Relaxed structures: I-42d CuAlSe2(103) on P63/mmc MoSe2(0001)

2 cells of CuAlSe2(103) on 12 of MoSe2(0001), with [010] along [1-100]; the film is strained by +2.8% and −0.8% in the plane and −1.1% along its normal. The learned potential PET-MAD placed the film on the substrate, for up to three pairs of terminations. DFT then relaxed up to 6 Å on each side of the interface, with the rest of the substrate held and the rest of the film rigid, and the same atoms of each slab alone.

The interface (32 Al, 32 Cu, 48 Mo and 160 Se atoms), relaxed in r2SCAN+rVV10:
272
Lattice="0 5.733 0 -19.8598 0 0 0 0 64" pbc="T T F"
Se -18.2 0.955 7.1
Se -14.89 0.955 7.1
Se -11.58 0.955 7.1
Se -8.27 0.955 7.1
Se -4.96 0.955 7.1
Se -1.65 0.955 7.1
Se -19.855 3.822 7.1
Se -16.545 3.822 7.1
Se -13.235 3.822 7.1
Se -9.925 3.822 7.1
Se -6.615 3.822 7.1
Se -3.305 3.822 7.1
Mo -19.857 1.91 8.755
Mo -16.547 1.91 8.755
Mo -13.237 1.91 8.755
Mo -9.927 1.91 8.755
Mo -6.617 1.91 8.755
Mo -3.307 1.91 8.755
Mo -18.202 4.777 8.755
Mo -14.892 4.777 8.755
Mo -11.582 4.777 8.755
Mo -8.272 4.777 8.755
Mo -4.962 4.777 8.755
Mo -1.652 4.777 8.755
Se -18.202 0.954 10.404
Se -14.892 0.954 10.404
Se -11.582 0.954 10.404
Se -8.273 0.954 10.404
Se -4.963 0.954 10.404
Se -1.653 0.954 10.404
Se -19.857 3.821 10.404
Se -16.547 3.821 10.404
Se -13.237 3.821 10.404
Se -9.928 3.821 10.404
Se -6.617 3.821 10.404
Se -3.308 3.821 10.404
Se -16.55 1.911 13.689
Se -13.24 1.911 13.689
Se -9.93 1.911 13.689
Se -6.62 1.911 13.689
Se -3.31 1.911 13.689
Se 0 1.911 13.689
Se -18.205 4.777 13.689
Se -14.895 4.777 13.689
Se -11.585 4.777 13.689
Se -8.275 4.777 13.689
Se -4.965 4.777 13.689
Se -1.655 4.777 13.689
Mo -18.205 0.956 15.348
Mo -14.895 0.956 15.348
Mo -11.585 0.956 15.348
Mo -8.275 0.956 15.348
Mo -4.965 0.956 15.348
Mo -1.655 0.956 15.348
Mo -16.55 3.822 15.348
Mo -13.24 3.822 15.348
Mo -9.93 3.822 15.348
Mo -6.62 3.822 15.348
Mo -3.31 3.822 15.348
Mo 0 3.822 15.348
Se -16.55 1.911 17.007
Se -13.24 1.911 17.007
Se -9.93 1.911 17.007
Se -6.62 1.911 17.007
Se -3.31 1.911 17.007
Se 0 1.911 17.007
Se -18.205 4.777 17.007
Se -14.895 4.777 17.007
Se -11.585 4.777 17.007
Se -8.275 4.777 17.007
Se -4.965 4.777 17.007
Se -1.655 4.777 17.007
Se -18.205 0.956 20.252
Se -14.895 0.956 20.252
Se -11.585 0.956 20.252
Se -8.275 0.956 20.252
Se -4.965 0.956 20.252
Se -1.655 0.956 20.252
Se -16.55 3.822 20.252
Se -13.24 3.822 20.252
Se -9.93 3.822 20.252
Se -6.62 3.822 20.252
Se -3.31 3.822 20.252
Se 0 3.822 20.252
Mo -16.55 1.911 21.911
Mo -13.24 1.911 21.911
Mo -9.93 1.911 21.911
Mo -6.62 1.911 21.911
Mo -3.31 1.911 21.911
Mo 0 1.911 21.911
Mo -18.205 4.777 21.911
Mo -14.895 4.777 21.911
Mo -11.585 4.777 21.911
Mo -8.275 4.777 21.911
Mo -4.965 4.777 21.911
Mo -1.655 4.777 21.911
Se -18.205 0.956 23.57
Se -14.895 0.956 23.57
Se -11.585 0.956 23.57
Se -8.275 0.956 23.57
Se -4.965 0.956 23.57
Se -1.655 0.956 23.57
Se -16.55 3.822 23.57
Se -13.24 3.822 23.57
Se -9.93 3.822 23.57
Se -6.62 3.822 23.57
Se -3.31 3.822 23.57
Se 0 3.822 23.57
Se -16.545 1.919 26.78
Se -13.204 1.926 26.806
Se -3.316 1.921 26.828
Se -0.009 1.916 26.8
Se -18.2 4.778 26.787
Se -14.872 4.78 26.786
Se -11.552 4.796 26.84
Se -4.967 4.802 26.84
Se -1.653 4.79 26.813
Se -9.906 1.935 26.868
Se -6.627 1.938 26.863
Se -8.274 4.81 26.889
Mo -18.203 0.956 28.438
Mo -14.882 0.966 28.428
Mo -16.538 3.832 28.444
Mo -11.576 0.975 28.498
Mo -8.27 0.989 28.545
Mo -4.959 0.979 28.506
Mo -1.649 0.965 28.477
Mo -19.846 3.826 28.455
Mo -13.227 3.836 28.466
Mo -9.931 3.835 28.531
Mo -3.297 3.835 28.477
Mo -6.604 3.852 28.514
Se -19.837 1.916 30.122
Se -16.545 1.903 30.074
Se -13.263 1.923 30.123
Se -3.29 1.933 30.146
Se -18.189 4.786 30.107
Se -14.888 4.806 30.092
Se -1.626 4.78 30.122
Se -9.946 1.928 30.194
Se -6.598 1.961 30.16
Se -11.606 4.801 30.153
Se -8.27 4.786 30.208
Se -4.921 4.793 30.151
Cu -7.856 4.687 32.598
Se -6.16 0.478 33.036
Se -16.133 3.544 32.974
Se -2.423 0.504 33.373
Se -12.374 3.339 33.426
Cu -17.606 2.006 33.637
Cu -14.42 2.264 33.988
Cu -4.362 5.065 34.051
Se -8.542 3.272 34.406
Se -18.545 0.219 34.617
Al -10.728 2.366 34.659
Al -0.93 5.185 34.712
Al -6.679 1.724 34.914
Al -16.534 4.608 34.995
Se -14.622 0.329 35.366
Se -4.724 3.125 35.365
Cu -2.822 1.408 35.527
Cu -12.686 4.383 35.532
Se -10.896 0.429 36.041
Se -1.023 3.245 36.071
Cu -18.903 1.817 36.407
Cu -8.991 4.607 36.381
Se -7.109 0.356 36.87
Se -16.991 3.216 36.907
Al -15.076 1.786 37.21
Al -5.199 4.636 37.173
Se -3.282 0.334 37.623
Se -13.179 3.232 37.611
Al -11.298 1.781 37.997
Al -1.376 4.648 38.006
Se -19.343 0.367 38.373
Se -9.413 3.234 38.373
Cu -7.49 1.809 38.754
Cu -17.42 4.675 38.754
Se -15.52 0.399 39.124
Se -5.59 3.266 39.124
Cu -3.692 1.806 39.5
Cu -13.622 4.672 39.5
Se -11.704 0.373 39.879
Se -1.774 3.24 39.879
Al -19.741 1.808 40.255
Al -9.812 4.674 40.255
Se -7.907 0.346 40.642
Se -17.837 3.212 40.642
Al -15.927 1.808 41.023
Al -5.997 4.674 41.023
Se -4.101 0.367 41.404
Se -14.031 3.234 41.404
Cu -12.108 1.809 41.785
Cu -2.178 4.675 41.785
Se -0.278 0.399 42.155
Se -10.208 3.266 42.155
Cu -8.31 1.806 42.531
Cu -18.24 4.672 42.531
Se -16.322 0.373 42.909
Se -6.392 3.24 42.909
Al -4.5 1.808 43.285
Al -14.43 4.674 43.285
Se -12.525 0.346 43.673
Se -2.595 3.212 43.673
Al -0.685 1.808 44.053
Al -10.615 4.674 44.053
Se -8.72 0.367 44.435
Se -18.649 3.234 44.435
Cu -16.726 1.809 44.816
Cu -6.796 4.675 44.816
Se -4.896 0.399 45.186
Se -14.826 3.266 45.186
Cu -12.928 1.806 45.562
Cu -2.998 4.672 45.562
Se -1.08 0.373 45.94
Se -11.01 3.24 45.94
Al -9.118 1.808 46.316
Al -19.047 4.674 46.316
Se -17.143 0.346 46.703
Se -7.213 3.212 46.703
Al -5.303 1.808 47.084
Al -15.233 4.674 47.084
Se -13.337 0.367 47.466
Se -3.408 3.234 47.466
Cu -1.484 1.809 47.847
Cu -11.414 4.675 47.847
Se -9.514 0.399 48.217
Se -19.444 3.266 48.217
Cu -17.546 1.806 48.592
Cu -7.616 4.672 48.592
Se -5.698 0.373 48.971
Se -15.628 3.24 48.971
Al -13.736 1.808 49.347
Al -3.806 4.674 49.347
Se -1.901 0.346 49.734
Se -11.831 3.212 49.734
Al -9.921 1.808 50.115
Al -19.851 4.674 50.115
Se -17.955 0.367 50.497
Se -8.025 3.234 50.497
Cu -6.102 1.809 50.877
Cu -16.032 4.675 50.877
Se -14.132 0.399 51.248
Se -4.202 3.266 51.248
Cu -2.337 1.803 51.749
Cu -12.267 4.67 51.749
Se -10.304 0.355 52.002
Se -0.374 3.222 52.002
Al -18.35 1.765 52.379
Al -8.42 4.632 52.379
Se -6.547 0.361 52.743
Se -16.477 3.228 52.743
Al -14.635 1.764 53.194
Al -4.705 4.63 53.194
Se -2.657 0.198 53.51
Se -12.587 3.064 53.51
Cu -10.617 1.66 54.031
Cu -0.687 4.527 54.031
Se -18.724 0.423 54.308
Se -8.794 3.29 54.308
Al -2.922 2.192 54.708
Al -12.852 5.058 54.708
Cu -7.093 1.452 54.827
Cu -17.023 4.318 54.827
Se -14.948 0.284 55.009
Se -5.018 3.15 55.009
Al -18.884 2.38 55.708
Al -8.954 5.246 55.708
Se -11.177 0.347 55.984
Se -1.247 3.213 55.984
Se -7.333 0.459 56.914
Se -17.263 3.325 56.914

The strained slab of I-42d CuAlSe2(103) alone (32 Al, 32 Cu and 64 Se atoms), relaxed in r2SCAN+rVV10:
128
Lattice="0 5.733 0 -19.8598 0 0 0 0 38.4" pbc="T T F"
Se -6.283 0.697 7.156
Se -16.212 3.564 7.157
Se -2.55 0.446 7.732
Se -12.479 3.312 7.732
Cu -17.567 2.04 8.063
Cu -7.637 4.906 8.063
Cu -14.575 2.258 8.286
Cu -4.646 5.125 8.286
Se -18.574 0.236 8.97
Al -10.898 2.343 9.031
Se -8.644 3.103 8.97
Al -0.968 5.209 9.031
Al -6.646 1.701 9.225
Al -16.576 4.568 9.226
Se -14.681 0.313 9.668
Se -4.751 3.179 9.668
Cu -2.816 1.477 9.851
Cu -12.746 4.343 9.851
Se -10.955 0.395 10.402
Se -1.026 3.261 10.402
Cu -18.892 1.841 10.755
Cu -8.962 4.708 10.755
Se -7.054 0.376 11.216
Se -16.984 3.242 11.216
Al -15.104 1.768 11.527
Al -5.174 4.634 11.527
Se -3.274 0.352 11.948
Se -13.204 3.218 11.948
Al -11.309 1.787 12.344
Al -1.379 4.653 12.344
Se -19.348 0.368 12.712
Se -9.418 3.235 12.712
Cu -7.495 1.81 13.093
Cu -17.425 4.676 13.093
Se -15.525 0.4 13.463
Se -5.595 3.267 13.463
Cu -3.697 1.806 13.838
Cu -13.627 4.673 13.838
Se -11.709 0.374 14.217
Se -1.779 3.241 14.217
Al -19.746 1.809 14.593
Al -9.816 4.675 14.593
Se -7.912 0.346 14.98
Se -17.841 3.213 14.98
Al -15.931 1.808 15.361
Al -6.001 4.675 15.361
Se -4.106 0.368 15.743
Se -14.036 3.235 15.743
Cu -12.113 1.81 16.123
Cu -2.183 4.676 16.123
Se -0.283 0.4 16.494
Se -10.213 3.267 16.494
Cu -8.315 1.806 16.869
Cu -18.244 4.673 16.869
Se -16.327 0.374 17.248
Se -6.397 3.241 17.248
Al -4.504 1.809 17.624
Al -14.434 4.675 17.624
Se -12.53 0.346 18.011
Se -2.6 3.213 18.011
Al -0.689 1.808 18.392
Al -10.619 4.675 18.392
Se -8.724 0.368 18.773
Se -18.654 3.235 18.773
Cu -16.731 1.81 19.154
Cu -6.801 4.676 19.154
Se -4.901 0.4 19.524
Se -14.831 3.267 19.524
Cu -12.932 1.806 19.9
Cu -3.003 4.673 19.9
Se -1.085 0.374 20.278
Se -11.015 3.241 20.278
Al -9.122 1.809 20.654
Al -19.052 4.675 20.654
Se -17.148 0.346 21.042
Se -7.218 3.213 21.042
Al -5.307 1.808 21.422
Al -15.237 4.675 21.422
Se -13.342 0.368 21.804
Se -3.412 3.235 21.804
Cu -1.489 1.81 22.185
Cu -11.419 4.676 22.185
Se -9.519 0.4 22.555
Se -19.449 3.267 22.555
Cu -17.55 1.806 22.931
Cu -7.621 4.673 22.931
Se -5.703 0.374 23.309
Se -15.633 3.241 23.309
Al -13.74 1.809 23.685
Al -3.81 4.675 23.685
Se -1.906 0.346 24.073
Se -11.836 3.213 24.073
Al -9.925 1.808 24.453
Al -19.855 4.675 24.453
Se -17.96 0.368 24.835
Se -8.03 3.235 24.835
Cu -6.107 1.81 25.216
Cu -16.037 4.676 25.216
Se -14.137 0.4 25.586
Se -4.207 3.267 25.586
Cu -2.342 1.804 26.087
Cu -12.272 4.671 26.087
Se -10.308 0.356 26.341
Se -0.379 3.223 26.341
Al -18.355 1.766 26.717
Al -8.425 4.632 26.717
Se -6.551 0.362 27.082
Se -16.481 3.228 27.082
Al -14.639 1.765 27.533
Al -4.709 4.631 27.533
Se -2.661 0.198 27.849
Se -12.591 3.065 27.849
Cu -10.621 1.661 28.369
Cu -0.691 4.527 28.369
Se -18.728 0.424 28.646
Se -8.799 3.29 28.646
Al -2.927 2.192 29.047
Al -12.857 5.059 29.047
Cu -7.097 1.453 29.165
Cu -17.027 4.319 29.165
Se -14.953 0.285 29.347
Se -5.023 3.151 29.347
Al -18.888 2.381 30.047
Al -8.958 5.247 30.047
Se -11.181 0.347 30.322
Se -1.251 3.214 30.322
Se -7.338 0.459 31.252
Se -17.268 3.326 31.252

The interface (32 Al, 32 Cu, 48 Mo and 160 Se atoms), relaxed in r2SCAN+rVV10:
272
Lattice="0 5.733 0 -19.8598 0 0 0 0 64" pbc="T T F"
Se -18.2 0.955 7.131
Se -14.89 0.955 7.131
Se -11.58 0.955 7.131
Se -8.27 0.955 7.131
Se -4.96 0.955 7.131
Se -1.65 0.955 7.131
Se -19.855 3.822 7.131
Se -16.545 3.822 7.131
Se -13.235 3.822 7.131
Se -9.925 3.822 7.131
Se -6.615 3.822 7.131
Se -3.305 3.822 7.131
Mo -19.857 1.91 8.785
Mo -16.547 1.91 8.785
Mo -13.237 1.91 8.785
Mo -9.927 1.91 8.785
Mo -6.617 1.91 8.785
Mo -3.307 1.91 8.785
Mo -18.202 4.777 8.785
Mo -14.892 4.777 8.785
Mo -11.582 4.777 8.785
Mo -8.272 4.777 8.785
Mo -4.962 4.777 8.785
Mo -1.652 4.777 8.785
Se -18.202 0.954 10.434
Se -14.892 0.954 10.434
Se -11.582 0.954 10.434
Se -8.273 0.954 10.434
Se -4.963 0.954 10.434
Se -1.653 0.954 10.434
Se -19.857 3.821 10.434
Se -16.547 3.821 10.434
Se -13.237 3.821 10.434
Se -9.928 3.821 10.434
Se -6.617 3.821 10.434
Se -3.308 3.821 10.434
Se -16.55 1.911 13.719
Se -13.24 1.911 13.719
Se -9.93 1.911 13.719
Se -6.62 1.911 13.719
Se -3.31 1.911 13.719
Se 0 1.911 13.719
Se -18.205 4.777 13.719
Se -14.895 4.777 13.719
Se -11.585 4.777 13.719
Se -8.275 4.777 13.719
Se -4.965 4.777 13.719
Se -1.655 4.777 13.719
Mo -18.205 0.956 15.379
Mo -14.895 0.956 15.379
Mo -11.585 0.956 15.379
Mo -8.275 0.956 15.379
Mo -4.965 0.956 15.379
Mo -1.655 0.956 15.379
Mo -16.55 3.822 15.379
Mo -13.24 3.822 15.379
Mo -9.93 3.822 15.379
Mo -6.62 3.822 15.379
Mo -3.31 3.822 15.379
Mo 0 3.822 15.379
Se -16.55 1.911 17.038
Se -13.24 1.911 17.038
Se -9.93 1.911 17.038
Se -6.62 1.911 17.038
Se -3.31 1.911 17.038
Se 0 1.911 17.038
Se -18.205 4.777 17.038
Se -14.895 4.777 17.038
Se -11.585 4.777 17.038
Se -8.275 4.777 17.038
Se -4.965 4.777 17.038
Se -1.655 4.777 17.038
Se -18.205 0.956 20.282
Se -14.895 0.956 20.282
Se -11.585 0.956 20.282
Se -8.275 0.956 20.282
Se -4.965 0.956 20.282
Se -1.655 0.956 20.282
Se -16.55 3.822 20.282
Se -13.24 3.822 20.282
Se -9.93 3.822 20.282
Se -6.62 3.822 20.282
Se -3.31 3.822 20.282
Se 0 3.822 20.282
Mo -16.55 1.911 21.941
Mo -13.24 1.911 21.941
Mo -9.93 1.911 21.941
Mo -6.62 1.911 21.941
Mo -3.31 1.911 21.941
Mo 0 1.911 21.941
Mo -18.205 4.777 21.941
Mo -14.895 4.777 21.941
Mo -11.585 4.777 21.941
Mo -8.275 4.777 21.941
Mo -4.965 4.777 21.941
Mo -1.655 4.777 21.941
Se -18.205 0.956 23.601
Se -14.895 0.956 23.601
Se -11.585 0.956 23.601
Se -8.275 0.956 23.601
Se -4.965 0.956 23.601
Se -1.655 0.956 23.601
Se -16.55 3.822 23.601
Se -13.24 3.822 23.601
Se -9.93 3.822 23.601
Se -6.62 3.822 23.601
Se -3.31 3.822 23.601
Se 0 3.822 23.601
Se -19.852 1.936 26.846
Se -16.547 1.921 26.831
Se -13.233 1.916 26.824
Se -9.924 1.93 26.835
Se -6.618 1.942 26.831
Se -3.295 1.946 26.838
Se -18.208 4.795 26.837
Se -14.892 4.791 26.822
Se -11.571 4.793 26.83
Se -8.268 4.798 26.836
Se -4.956 4.808 26.832
Se -1.647 4.804 26.846
Mo -18.197 0.97 28.495
Mo -14.887 0.969 28.488
Mo -11.579 0.971 28.489
Mo -8.269 0.976 28.489
Mo -4.959 0.994 28.481
Mo -1.647 0.983 28.499
Mo -19.853 3.846 28.506
Mo -16.548 3.836 28.48
Mo -13.232 3.829 28.471
Mo -9.921 3.839 28.493
Mo -6.612 3.852 28.494
Mo -3.306 3.856 28.5
Se -16.541 1.932 30.142
Se -13.232 1.928 30.142
Se -9.923 1.929 30.148
Se -6.62 1.934 30.142
Se -14.884 4.776 30.119
Se -11.587 4.787 30.14
Se -4.962 4.833 30.132
Se -19.846 1.929 30.157
Se -3.303 1.938 30.154
Se -18.189 4.795 30.158
Se -8.268 4.801 30.156
Se -1.652 4.81 30.158
Se -15.126 0.63 33.072
Se -5.291 3.313 33.098
Se -1.256 3.371 33.632
Se -11.153 0.537 33.66
Al -3.434 2.461 33.979
Al -13.349 5.42 34.031
Se -7.396 0.54 34.63
Se -17.368 3.434 34.625
Cu -15.406 1.948 34.992
Al -19.447 2.429 34.996
Cu -5.406 4.752 34.953
Al -9.474 5.263 34.959
Se -3.529 0.542 35.422
Se -13.489 3.464 35.417
Cu -11.646 1.82 35.645
Cu -1.667 4.631 35.644
Se -19.657 0.406 36.177
Se -9.728 3.272 36.178
Al -7.68 1.967 36.509
Al -17.61 4.847 36.516
Se -15.776 0.56 36.982
Se -5.844 3.413 36.983
Al -3.975 1.943 37.32
Al -13.9 4.832 37.336
Se -12.008 0.549 37.7
Se -2.085 3.399 37.705
Cu -0.131 1.969 37.974
Cu -10.062 4.832 37.984
Se -8.185 0.585 38.444
Se -18.114 3.454 38.444
Cu -16.222 1.991 38.84
Cu -6.292 4.857 38.84
Se -4.375 0.559 39.218
Se -14.304 3.425 39.218
Al -12.412 1.993 39.594
Al -2.482 4.86 39.594
Se -0.577 0.531 39.981
Se -10.507 3.397 39.981
Al -8.597 1.993 40.362
Al -18.527 4.859 40.362
Se -16.631 0.552 40.744
Se -6.702 3.419 40.744
Cu -4.779 1.994 41.125
Cu -14.708 4.861 41.125
Se -12.808 0.585 41.495
Se -2.878 3.451 41.495
Cu -0.98 1.991 41.87
Cu -10.91 4.857 41.87
Se -8.992 0.559 42.249
Se -18.922 3.425 42.249
Al -17.03 1.993 42.625
Al -7.1 4.86 42.625
Se -5.195 0.531 43.012
Se -15.125 3.397 43.012
Al -13.215 1.993 43.393
Al -3.285 4.859 43.393
Se -1.39 0.552 43.775
Se -11.319 3.419 43.775
Cu -9.396 1.994 44.156
Cu -19.326 4.861 44.156
Se -17.426 0.585 44.526
Se -7.496 3.451 44.526
Cu -5.598 1.991 44.901
Cu -15.528 4.857 44.901
Se -13.61 0.559 45.28
Se -3.68 3.425 45.28
Al -1.788 1.993 45.656
Al -11.718 4.86 45.656
Se -9.813 0.531 46.043
Se -19.743 3.397 46.043
Al -17.833 1.993 46.424
Al -7.903 4.859 46.424
Se -6.008 0.552 46.805
Se -15.937 3.419 46.805
Cu -14.014 1.994 47.186
Cu -4.085 4.861 47.186
Se -2.184 0.585 47.556
Se -12.114 3.451 47.556
Cu -10.216 1.991 47.932
Cu -0.286 4.857 47.932
Se -18.228 0.559 48.31
Se -8.298 3.425 48.31
Al -6.406 1.993 48.687
Al -16.336 4.86 48.687
Se -14.431 0.531 49.074
Se -4.501 3.397 49.074
Al -2.591 1.993 49.455
Al -12.521 4.859 49.455
Se -10.626 0.552 49.836
Se -0.696 3.419 49.836
Cu -18.632 1.994 50.217
Cu -8.703 4.861 50.217
Se -6.803 0.585 50.587
Se -16.732 3.451 50.587
Cu -14.834 1.991 50.963
Cu -4.904 4.857 50.963
Se -2.986 0.559 51.341
Se -12.916 3.425 51.341
Al -11.024 1.993 51.717
Al -1.094 4.86 51.717
Se -19.054 0.544 52.112
Se -9.124 3.41 52.112
Al -7.23 1.952 52.518
Al -17.16 4.819 52.518
Se -15.282 0.56 52.839
Se -5.352 3.427 52.839
Cu -3.423 2.052 53.283
Cu -13.353 4.918 53.283
Se -11.37 0.584 53.64
Se -1.44 3.45 53.64
Cu -19.54 1.664 54.205
Cu -9.611 4.53 54.205
Se -7.663 0.505 54.374
Se -17.593 3.372 54.374
Al -15.686 1.906 54.819
Al -5.756 4.772 54.819
Al -11.431 2.511 55.037
Al -1.502 5.378 55.037
Se -3.748 0.427 55.058
Se -13.678 3.294 55.058
Cu -7.722 2.442 55.763
Cu -17.652 5.309 55.763
Cu -4.844 2.208 55.94
Cu -14.774 5.074 55.94
Se -19.763 0.61 56.316
Se -9.833 3.476 56.316
Se -16.049 0.907 56.898
Se -6.12 3.774 56.898

The strained slab of I-42d CuAlSe2(103) alone (32 Al, 32 Cu and 64 Se atoms), relaxed in r2SCAN+rVV10:
128
Lattice="0 5.733 0 -19.8598 0 0 0 0 38.4" pbc="T T F"
Se -14.989 0.686 7.134
Se -5.067 3.544 7.138
Se -11.154 0.549 8.068
Se -1.227 3.414 8.065
Al -3.459 2.598 8.361
Al -13.387 5.467 8.362
Se -7.371 0.494 9.037
Se -17.303 3.359 9.038
Cu -15.264 1.653 9.231
Cu -5.329 4.527 9.231
Al -19.408 2.415 9.357
Al -9.475 5.282 9.357
Se -3.6 0.624 9.742
Se -13.533 3.492 9.74
Cu -11.688 1.88 10.015
Cu -1.755 4.742 10.015
Se -19.657 0.408 10.546
Se -9.727 3.276 10.547
Al -7.678 1.97 10.867
Al -17.608 4.835 10.867
Se -15.773 0.57 11.324
Se -5.842 3.437 11.323
Al -3.969 1.967 11.676
Al -13.898 4.833 11.676
Se -12.017 0.565 12.053
Se -2.087 3.43 12.053
Cu -0.136 1.986 12.334
Cu -10.066 4.853 12.335
Se -8.189 0.603 12.806
Se -18.119 3.469 12.806
Cu -16.232 2.01 13.19
Cu -6.302 4.876 13.19
Se -4.384 0.577 13.568
Se -14.314 3.444 13.568
Al -12.421 2.012 13.944
Al -2.491 4.878 13.944
Se -0.587 0.549 14.332
Se -10.517 3.416 14.332
Al -8.606 2.011 14.712
Al -18.536 4.878 14.712
Se -16.641 0.571 15.094
Se -6.711 3.437 15.094
Cu -4.788 2.013 15.475
Cu -14.718 4.879 15.475
Se -12.818 0.603 15.845
Se -2.888 3.47 15.845
Cu -0.99 2.01 16.221
Cu -10.92 4.876 16.221
Se -9.002 0.577 16.599
Se -18.932 3.444 16.599
Al -17.039 2.012 16.975
Al -7.109 4.878 16.975
Se -5.205 0.549 17.362
Se -15.135 3.416 17.362
Al -13.224 2.011 17.743
Al -3.295 4.878 17.743
Se -1.399 0.571 18.125
Se -11.329 3.437 18.125
Cu -9.406 2.013 18.506
Cu -19.336 4.879 18.506
Se -17.436 0.603 18.876
Se -7.506 3.47 18.876
Cu -5.608 2.01 19.251
Cu -15.538 4.876 19.251
Se -13.62 0.577 19.63
Se -3.69 3.444 19.63
Al -1.797 2.012 20.006
Al -11.727 4.878 20.006
Se -9.823 0.549 20.393
Se -19.753 3.416 20.393
Al -17.842 2.011 20.774
Al -7.912 4.878 20.774
Se -6.017 0.571 21.155
Se -15.947 3.437 21.155
Cu -14.024 2.013 21.536
Cu -4.094 4.879 21.536
Se -2.194 0.603 21.907
Se -12.124 3.47 21.907
Cu -10.226 2.01 22.282
Cu -0.296 4.876 22.282
Se -18.238 0.577 22.661
Se -8.308 3.444 22.661
Al -6.415 2.012 23.037
Al -16.345 4.878 23.037
Se -14.441 0.549 23.424
Se -4.511 3.416 23.424
Al -2.6 2.011 23.805
Al -12.53 4.878 23.805
Se -10.635 0.571 24.186
Se -0.705 3.437 24.186
Cu -18.642 2.013 24.567
Cu -8.712 4.879 24.567
Se -6.812 0.603 24.937
Se -16.742 3.47 24.937
Cu -14.844 2.01 25.313
Cu -4.914 4.876 25.313
Se -2.996 0.577 25.691
Se -12.926 3.444 25.691
Al -11.033 2.012 26.067
Al -1.103 4.878 26.067
Se -19.064 0.562 26.462
Se -9.134 3.429 26.462
Al -7.239 1.971 26.868
Al -17.169 4.837 26.868
Se -15.291 0.579 27.189
Se -5.361 3.446 27.189
Cu -3.433 2.07 27.633
Cu -13.363 4.937 27.633
Se -11.379 0.603 27.99
Se -1.449 3.469 27.99
Cu -19.55 1.682 28.555
Cu -9.62 4.549 28.555
Se -7.673 0.524 28.724
Se -17.602 3.39 28.724
Al -15.695 1.925 29.169
Al -5.765 4.791 29.169
Se -3.757 0.446 29.409
Al -11.441 2.53 29.387
Se -13.687 3.312 29.409
Al -1.511 5.397 29.387
Cu -7.731 2.461 30.113
Cu -17.661 5.327 30.113
Cu -4.854 2.226 30.29
Cu -14.784 5.093 30.29
Se -19.772 0.628 30.666
Se -9.842 3.495 30.666
Se -16.059 0.926 31.248
Se -6.129 3.792 31.248
